Relaxed structures from a DFT study of the etch step (*Si)3SiH + HBr(g) → (*Si)2SiHBr + *SiH (HBr breaking the Si-Si back bond) on Si(111), with one H on each top Si atom

They can include metastable forms and reference structures, such as a clean host or a free molecule. Learned potentials proposed many of the starting structures, and made any amorphous part.

A slab (BrH19Si54), relaxed in r2SCAN+rVV10 with the first 27 atoms held:
74
Lattice="11.531 0 0 -5.7655 9.9861 0 0 0 27.5" pbc="T T F"
H 1.922 1.11 6
H 5.765 1.11 6
H 9.609 1.11 6
H 0 4.438 6
H 3.844 4.438 6
H 7.687 4.438 6
H -1.922 7.767 6
H 1.922 7.767 6
H 5.766 7.767 6
Si 1.922 1.11 7.496
Si 5.765 1.11 7.496
Si 9.609 1.11 7.496
Si 0 4.438 7.496
Si 3.844 4.438 7.496
Si 7.687 4.438 7.496
Si -1.922 7.767 7.496
Si 1.922 7.767 7.496
Si 5.766 7.767 7.496
Si 0 0 8.28
Si 3.844 0 8.28
Si 7.687 0 8.28
Si -1.922 3.329 8.28
Si 1.922 3.329 8.28
Si 5.766 3.329 8.28
Si -3.844 6.657 8.28
Si 0 6.657 8.28
Si 3.844 6.657 8.28
Si 0 0.001 10.629
Si 3.845 0.001 10.627
Si 7.687 0.001 10.629
Si -1.922 3.329 10.629
Si 1.922 3.329 10.63
Si 5.766 3.328 10.63
Si -3.843 6.656 10.629
Si 0.001 6.657 10.629
Si 3.843 6.657 10.63
Si 0.001 2.219 11.417
Si 3.844 2.219 11.415
Si 7.689 2.219 11.418
Si -1.921 5.547 11.417
Si 1.922 5.547 11.42
Si 5.766 5.547 11.416
Si -3.842 8.877 11.41
Si 0 8.876 11.415
Si 3.844 8.876 11.416
Si 0.001 2.22 13.768
Si 3.846 2.218 13.765
Si 7.688 2.219 13.77
Si -1.92 5.547 13.768
Si 1.923 5.548 13.772
Si 5.766 5.54 13.769
Si -3.834 8.881 13.76
Si 0.001 8.878 13.765
Si 3.838 8.879 13.768
Si 1.924 1.111 14.529
Si 5.766 1.109 14.531
Si 9.611 1.11 14.533
Si 0.002 4.438 14.534
Si 3.843 4.433 14.534
Si 7.691 4.437 14.533
Si -1.919 7.765 14.529
Si 1.918 7.767 14.533
Si 5.771 7.769 14.502
H 1.925 1.105 16.024
H 5.765 1.108 16.026
H 9.612 1.106 16.028
H 0 4.437 16.029
H 3.848 4.424 16.027
H 7.688 4.44 16.029
H -1.923 7.769 16.024
H 1.913 7.776 16.027
H 5.797 7.784 16.005
H 4.679 7.146 17.32
Br 3.915 6.702 18.441

A slab (BrH19Si54), relaxed in r2SCAN+rVV10 with the first 27 atoms held:
74
Lattice="11.531 0 0 -5.7655 9.9861 0 0 0 27.5" pbc="T T F"
H 1.922 1.11 6
H 5.765 1.11 6
H 9.609 1.11 6
H 0 4.438 6
H 3.844 4.438 6
H 7.687 4.438 6
H -1.922 7.767 6
H 1.922 7.767 6
H 5.766 7.767 6
Si 1.922 1.11 7.496
Si 5.765 1.11 7.496
Si 9.609 1.11 7.496
Si 0 4.438 7.496
Si 3.844 4.438 7.496
Si 7.687 4.438 7.496
Si -1.922 7.767 7.496
Si 1.922 7.767 7.496
Si 5.766 7.767 7.496
Si 0 0 8.28
Si 3.844 0 8.28
Si 7.687 0 8.28
Si -1.922 3.329 8.28
Si 1.922 3.329 8.28
Si 5.766 3.329 8.28
Si -3.844 6.657 8.28
Si 0 6.657 8.28
Si 3.844 6.657 8.28
Si 0.001 -0.001 10.629
Si 3.844 0 10.63
Si 7.688 -0.001 10.629
Si -1.921 3.329 10.629
Si 1.922 3.327 10.63
Si 5.766 3.327 10.63
Si -3.842 6.657 10.629
Si -0.001 6.658 10.629
Si 3.844 6.658 10.629
Si 0 2.218 11.415
Si 3.845 2.218 11.421
Si 7.689 2.218 11.415
Si -1.921 5.547 11.418
Si 1.922 5.548 11.412
Si 5.767 5.547 11.413
Si -3.843 8.876 11.417
Si 0.001 8.876 11.417
Si 3.845 8.876 11.417
Si 0.001 2.217 13.765
Si 3.844 2.211 13.776
Si 7.69 2.217 13.765
Si -1.92 5.547 13.77
Si 1.915 5.551 13.762
Si 5.774 5.55 13.764
Si -3.842 8.875 13.768
Si 0 8.876 13.768
Si 3.845 8.876 13.768
Si 1.918 1.106 14.534
Si 5.772 1.107 14.534
Si 9.611 1.108 14.53
Si 0.002 4.434 14.532
Si 3.844 4.443 14.504
Si 7.691 4.434 14.531
Si -1.92 7.766 14.533
Si 1.923 7.767 14.531
Si 5.767 7.767 14.531
H 1.907 1.103 16.028
H 5.78 1.105 16.027
H 9.611 1.109 16.026
H 0.008 4.434 16.027
H 7.685 4.434 16.026
H 3.841 4.471 16.008
H -1.92 7.766 16.028
H 1.924 7.761 16.026
H 5.766 7.76 16.026
H 3.751 3.142 17.298
Br 3.826 2.3 18.448

A slab (BrH19Si54), relaxed in r2SCAN+rVV10 with the first 27 atoms held:
74
Lattice="11.531 0 0 -5.7655 9.9861 0 0 0 27.5" pbc="T T F"
H 1.922 1.11 6
H 5.765 1.11 6
H 9.609 1.11 6
H 0 4.438 6
H 3.844 4.438 6
H 7.687 4.438 6
H -1.922 7.767 6
H 1.922 7.767 6
H 5.766 7.767 6
Si 1.922 1.11 7.496
Si 5.765 1.11 7.496
Si 9.609 1.11 7.496
Si 0 4.438 7.496
Si 3.844 4.438 7.496
Si 7.687 4.438 7.496
Si -1.922 7.767 7.496
Si 1.922 7.767 7.496
Si 5.766 7.767 7.496
Si 0 0 8.28
Si 3.844 0 8.28
Si 7.687 0 8.28
Si -1.922 3.329 8.28
Si 1.922 3.329 8.28
Si 5.766 3.329 8.28
Si -3.844 6.657 8.28
Si 0 6.657 8.28
Si 3.844 6.657 8.28
Si 3.85 0.029 10.643
Si 1.913 3.323 10.643
Si 5.764 3.337 10.633
Si 9.601 3.318 10.628
Si 0.027 6.647 10.643
Si -3.802 6.682 10.587
Si 3.85 6.651 10.633
Si 1.913 9.98 10.631
Si 5.753 9.984 10.628
Si 5.822 5.58 11.334
Si -0.011 2.211 11.43
Si 7.676 2.212 11.42
Si -1.914 5.544 11.383
Si -3.841 8.885 11.384
Si -0.007 8.871 11.424
Si 3.833 8.868 11.42
Si 3.838 2.252 11.474
Si 1.948 5.524 11.473
Si -1.996 5.535 13.716
Si 5.84 5.586 13.653
Si -3.892 8.814 13.717
Si 3.778 2.146 13.848
Si -0.037 2.197 13.784
Si 7.648 2.195 13.773
Si 1.831 5.525 13.848
Si -0.032 8.856 13.777
Si 3.805 8.851 13.773
H 4.564 4.846 13.854
Si 1.854 0.997 14.525
Si 9.57 1.084 14.536
Si -0.127 4.433 14.524
Si 7.653 4.414 14.516
Si -1.966 7.739 14.509
Si 5.728 7.742 14.517
Si 5.739 1.081 14.572
Si 1.886 7.754 14.571
Si 3.113 4.013 15.119
H 1.843 0.922 16.016
H 9.572 1.085 16.032
H 2.08 3.418 16.02
H -0.198 4.462 16.015
H 7.685 4.47 16.006
H -1.988 7.726 16.004
H 5.792 7.741 16.006
H 5.78 1.062 16.065
H 1.891 7.798 16.065
Br 4.485 4.804 16.726

A slab (BrH19Si54), relaxed in r2SCAN+rVV10 with the first 27 atoms held:
74
Lattice="11.531 0 0 -5.7655 9.9861 0 0 0 27.5" pbc="T T F"
H 1.922 1.11 6
H 5.766 1.11 6
H 9.609 1.11 6
H 0 4.438 6
H 3.844 4.438 6
H 7.687 4.438 6
H -1.922 7.767 6
H 1.922 7.767 6
H 5.766 7.767 6
Si 1.922 1.11 7.496
Si 5.766 1.11 7.496
Si 9.609 1.11 7.496
Si 0 4.438 7.496
Si 3.844 4.438 7.496
Si 7.687 4.438 7.496
Si -1.922 7.767 7.496
Si 1.922 7.767 7.496
Si 5.766 7.767 7.496
Si 0 0 8.28
Si 3.844 0 8.28
Si 7.687 0 8.28
Si -1.922 3.329 8.28
Si 1.922 3.329 8.28
Si 5.766 3.329 8.28
Si -3.844 6.658 8.28
Si 0 6.658 8.28
Si 3.844 6.658 8.28
Si 3.839 0.029 10.643
Si -1.911 3.319 10.628
Si 1.925 3.336 10.634
Si 5.776 3.324 10.642
Si 7.662 6.648 10.643
Si -0.04 6.681 10.586
Si 3.839 6.651 10.634
Si -5.757 9.98 10.631
Si 1.936 9.984 10.629
Si 1.868 5.58 11.335
Si 0.015 2.213 11.419
Si 7.702 2.212 11.431
Si -1.926 5.544 11.385
Si -3.835 8.872 11.426
Si 0.001 8.884 11.383
Si 3.857 8.869 11.421
Si 3.852 2.252 11.474
Si 5.743 5.524 11.475
Si -1.841 5.535 13.72
Si 1.854 5.588 13.653
Si 0.052 8.817 13.717
Si 0.043 2.196 13.773
Si 7.727 2.199 13.784
Si -3.808 8.857 13.78
Si 3.885 8.851 13.775
Si 3.913 2.148 13.852
H 3.134 4.854 13.854
Si 5.861 5.525 13.85
Si 5.838 0.999 14.527
Si 9.653 1.085 14.538
Si 0.043 4.414 14.518
Si 7.82 4.435 14.528
Si -1.872 7.74 14.512
Si 1.961 7.743 14.518
Si 1.953 1.083 14.575
Si 5.806 7.755 14.575
Si 4.581 4.014 15.123
H 5.851 0.924 16.018
H 9.651 1.088 16.033
H 5.613 3.416 16.021
H 0.011 4.468 16.008
H 7.89 4.462 16.02
H -1.849 7.73 16.007
H 1.899 7.74 16.008
H 1.914 1.065 16.069
H 5.803 7.799 16.068
Br 3.213 4.802 16.736
